Relaxed structures: Fm-3m BaO(100) on I4/mmm Nd2O2Te(101)

7 cells of BaO(100) on 4 of Nd2O2Te(101), with [01-3] along [13-1]; the film is strained by +4.0% and −1.5% in the plane and −0.5% along its normal. The learned potential PET-MAD placed the film on the substrate, for up to three pairs of terminations. DFT then relaxed up to 6 Å on each side of the interface, with the rest of the substrate held and the rest of the film rigid, and the same atoms of each slab alone.

The interface (49 Ba, 40 Nd, 89 O and 20 Te atoms), relaxed in r2SCAN+rVV10:
198
Lattice="-6.0684 6.7419 0 -10.114 -6.7419 0 0 0 50.4" pbc="T T F"
Nd -10.114 -6.321 6.754
Nd -12.137 0.421 6.754
Nd -8.091 0.421 6.754
Nd -4.045 0.421 6.754
O -8.091 -5.306 6.893
O -10.114 1.435 6.893
O -6.068 1.435 6.893
O -2.023 1.435 6.893
Te -14.159 -2.011 7.834
Te -10.114 -2.011 7.834
Te -6.068 -2.011 7.834
Te -8.091 4.731 7.834
O -10.113 -5.63 8.875
O -12.136 1.111 8.875
O -8.091 1.112 8.875
O -4.045 1.111 8.875
Nd -12.137 -4.448 9.149
Nd -8.091 -4.448 9.149
Nd -10.114 2.294 9.149
Nd -6.068 2.294 9.149
Nd -12.137 -0.619 10.518
Nd -8.091 -0.619 10.518
Nd -4.046 -0.619 10.518
Nd -6.069 6.123 10.518
O -14.159 0.567 10.826
O -10.114 0.567 10.826
O -6.068 0.567 10.826
O -2.023 0.567 10.826
Te -10.114 -3.1 11.844
Te -6.068 -3.1 11.844
Te -8.091 3.642 11.844
Te -4.046 3.641 11.844
O -12.137 -0.033 12.809
O -8.091 -0.033 12.809
O -4.046 -0.033 12.809
O -6.068 6.709 12.809
Nd -14.16 1.079 13.158
Nd -10.114 1.079 13.158
Nd -6.068 1.079 13.158
Nd -2.023 1.079 13.158
Nd -12.137 -1.751 14.389
Nd -8.091 -1.751 14.389
Nd -4.046 -1.751 14.389
Nd -6.068 4.99 14.389
O -14.16 -0.64 14.738
O -10.114 -0.64 14.738
O -6.068 -0.64 14.738
O -2.023 -0.64 14.738
Te -10.114 -4.314 15.703
Te -12.137 2.428 15.703
Te -8.091 2.428 15.703
Te -4.046 2.428 15.703
O -12.137 -1.247 16.668
O -8.091 -1.247 16.668
O -4.046 -1.247 16.668
O -6.068 5.495 16.668
Nd -14.16 -0.135 17.017
Nd -10.114 -0.135 17.017
Nd -6.068 -0.135 17.017
Nd -2.023 -0.135 17.017
Nd -12.137 -2.965 18.248
Nd -8.091 -2.965 18.248
Nd -10.114 3.777 18.248
Nd -6.068 3.777 18.248
O -14.16 -1.854 18.597
O -10.114 -1.854 18.597
O -6.068 -1.854 18.597
O -8.091 4.888 18.597
Te -10.114 -5.528 19.562
Te -12.137 1.214 19.562
Te -8.091 1.214 19.562
Te -4.046 1.214 19.562
O -12.139 -2.449 20.534
O -8.092 -2.446 20.539
O -4.049 -2.446 20.532
O -6.067 4.301 20.526
Nd -14.158 -1.303 20.819
Nd -10.122 -1.301 20.825
Nd -2.019 -1.317 20.841
Nd -6.068 -1.321 20.855
Nd -10.093 2.591 22.147
Nd -8.141 -4.086 22.22
Nd -6.032 2.606 22.198
Nd -12.157 -4.061 22.297
O -10.133 -2.967 22.434
O -8.067 3.681 22.39
O -4.053 3.749 22.405
O -6.079 -3.047 22.45
Te -12.143 0.182 23.343
Te -10.157 -6.553 23.525
Te -8.051 0.118 23.488
Te -4.052 0.058 23.574
O -10.064 3.241 24.413
O -6.023 3.372 24.444
O -12.173 -3.176 24.526
O -8.137 -3.377 24.563
Nd -6.033 -2.419 24.615
Nd -14.22 -2.08 24.568
Nd -10.144 -2.092 24.595
Nd -8.077 4.4 24.571
Ba -13.735 1.292 26.288
Ba -9.797 1.628 26.453
O -10.399 -1.094 26.73
O -5.92 -3.532 26.784
Ba -5.761 2.296 26.846
O -14.441 -1.795 26.854
O -8.128 3.907 26.862
Ba -0.831 -0.086 27.185
Ba -12.086 -3.292 27.258
O -9.712 -4.558 27.389
Ba -4.374 -1.156 27.39
O -6.634 -0.057 27.424
Ba -8.185 -2.083 27.456
O -3.117 1.085 27.493
Ba -14.506 -1.661 29.715
Ba -10.835 -0.689 29.827
O -0.72 -0.32 29.786
Ba -8.091 3.999 29.8
Ba -5.787 -3.709 29.872
O -12.096 -3.073 29.924
O -4.449 -1.311 29.919
Ba -7.07 0.318 29.931
O -9.531 1.671 29.872
O -5.729 2.66 29.854
Ba -9.55 -4.624 29.966
O -8.321 -2.165 29.966
O -13.167 0.725 29.955
Ba -3.318 1.256 29.997
O -9.59 -4.597 32.622
O -5.833 -3.634 32.622
Ba -12.046 -3.152 32.622
Ba -8.289 -2.189 32.622
O -14.502 -1.707 32.622
Ba -4.533 -1.226 32.622
O -10.746 -0.744 32.622
Ba -0.776 -0.263 32.622
O -6.989 0.219 32.622
Ba -13.202 0.7 32.622
O -3.232 1.182 32.622
Ba -9.445 1.664 32.622
Ba -5.689 2.627 32.622
O -8.145 4.071 32.622
Ba -9.59 -4.597 35.365
Ba -5.833 -3.634 35.365
O -12.046 -3.152 35.365
O -8.289 -2.189 35.365
Ba -14.502 -1.707 35.365
O -4.533 -1.226 35.365
Ba -10.746 -0.744 35.365
O -0.776 -0.263 35.365
Ba -6.989 0.219 35.365
O -13.202 0.7 35.365
Ba -3.232 1.182 35.365
O -9.445 1.664 35.365
O -5.689 2.627 35.365
Ba -8.145 4.071 35.365
O -9.59 -4.597 38.108
O -5.833 -3.634 38.108
Ba -12.046 -3.152 38.108
Ba -8.289 -2.189 38.108
O -14.502 -1.707 38.108
Ba -4.533 -1.226 38.108
O -10.746 -0.744 38.108
Ba -0.776 -0.263 38.108
O -6.989 0.219 38.108
Ba -13.202 0.7 38.108
O -3.232 1.182 38.108
Ba -9.445 1.664 38.108
Ba -5.689 2.627 38.108
O -8.145 4.071 38.108
Ba -9.585 -4.595 40.868
Ba -5.828 -3.632 40.868
O -12.061 -3.146 40.929
O -8.304 -2.183 40.929
Ba -14.498 -1.705 40.868
O -4.548 -1.22 40.929
Ba -10.741 -0.742 40.868
O -0.791 -0.256 40.929
Ba -6.984 0.221 40.868
O -13.217 0.707 40.929
Ba -3.228 1.184 40.868
O -9.46 1.67 40.929
O -5.704 2.633 40.929
Ba -8.14 4.073 40.868
O -9.597 -4.607 43.441
O -5.84 -3.644 43.441
O -14.51 -1.718 43.441
O -10.753 -0.755 43.441
O -6.996 0.208 43.441
O -3.24 1.171 43.441
O -8.152 4.061 43.441
Ba -12.048 -3.154 43.569
Ba -8.291 -2.19 43.569
Ba -4.535 -1.227 43.569
Ba -0.778 -0.264 43.569
Ba -13.204 0.699 43.569
Ba -9.447 1.662 43.569
Ba -5.691 2.625 43.569

The strained slab of Fm-3m BaO(100) alone (49 Ba and 49 O atoms), relaxed in r2SCAN+rVV10:
98
Lattice="-6.0684 6.7419 0 -10.114 -6.7419 0 0 0 30.24" pbc="T T F"
Ba -12.019 -3.177 6.931
Ba -8.262 -2.213 6.932
Ba -4.506 -1.252 6.931
Ba -0.749 -0.287 6.932
Ba -13.175 0.676 6.933
Ba -9.417 1.639 6.932
Ba -5.662 2.602 6.932
O -9.73 -4.51 7.06
O -5.972 -3.546 7.06
O -14.642 -1.622 7.06
O -10.885 -0.658 7.06
O -7.128 0.305 7.06
O -3.372 1.269 7.06
O -8.286 4.158 7.059
Ba -9.566 -4.612 9.629
Ba -5.809 -3.648 9.629
O -12.06 -3.147 9.558
O -8.303 -2.183 9.558
Ba -14.477 -1.723 9.629
O -4.546 -1.22 9.558
Ba -10.72 -0.76 9.628
O -0.79 -0.257 9.558
Ba -6.964 0.204 9.629
O -13.215 0.706 9.557
Ba -3.208 1.167 9.629
O -9.458 1.669 9.558
O -5.702 2.633 9.558
Ba -8.12 4.057 9.63
O -9.588 -4.597 12.383
O -5.831 -3.634 12.383
Ba -12.044 -3.152 12.383
Ba -8.287 -2.189 12.383
O -14.5 -1.707 12.383
Ba -4.531 -1.226 12.383
O -10.744 -0.744 12.383
Ba -0.774 -0.263 12.383
O -6.987 0.219 12.383
Ba -13.2 0.701 12.383
O -3.23 1.182 12.383
Ba -9.443 1.664 12.383
Ba -5.687 2.627 12.383
O -8.143 4.072 12.383
Ba -9.588 -4.597 15.126
Ba -5.831 -3.634 15.126
O -12.044 -3.152 15.126
O -8.287 -2.189 15.126
Ba -14.5 -1.707 15.126
O -4.531 -1.226 15.126
Ba -10.744 -0.744 15.126
O -0.774 -0.263 15.126
Ba -6.987 0.219 15.126
O -13.2 0.701 15.126
Ba -3.23 1.182 15.126
O -9.443 1.664 15.126
O -5.687 2.627 15.126
Ba -8.143 4.072 15.126
O -9.588 -4.597 17.869
O -5.831 -3.634 17.869
Ba -12.044 -3.152 17.869
Ba -8.287 -2.189 17.869
O -14.5 -1.707 17.869
Ba -4.531 -1.226 17.869
O -10.744 -0.744 17.869
Ba -0.774 -0.263 17.869
O -6.987 0.219 17.869
Ba -13.2 0.701 17.869
O -3.23 1.182 17.869
Ba -9.443 1.664 17.869
Ba -5.687 2.627 17.869
O -8.143 4.072 17.869
Ba -9.583 -4.595 20.628
Ba -5.826 -3.632 20.628
Ba -14.496 -1.705 20.628
Ba -10.739 -0.742 20.628
Ba -6.982 0.221 20.628
Ba -3.226 1.184 20.628
Ba -8.138 4.073 20.628
O -12.059 -3.146 20.689
O -8.302 -2.183 20.689
O -4.546 -1.219 20.689
O -0.789 -0.256 20.689
O -13.215 0.707 20.689
O -9.458 1.67 20.689
O -5.702 2.633 20.689
O -9.595 -4.607 23.201
O -5.838 -3.644 23.201
O -14.508 -1.718 23.201
O -10.751 -0.755 23.201
O -6.994 0.208 23.201
O -3.238 1.172 23.201
O -8.15 4.061 23.201
Ba -12.046 -3.153 23.33
Ba -8.289 -2.19 23.33
Ba -4.533 -1.227 23.33
Ba -0.776 -0.264 23.33
Ba -13.202 0.699 23.33
Ba -9.445 1.662 23.33
Ba -5.689 2.625 23.33
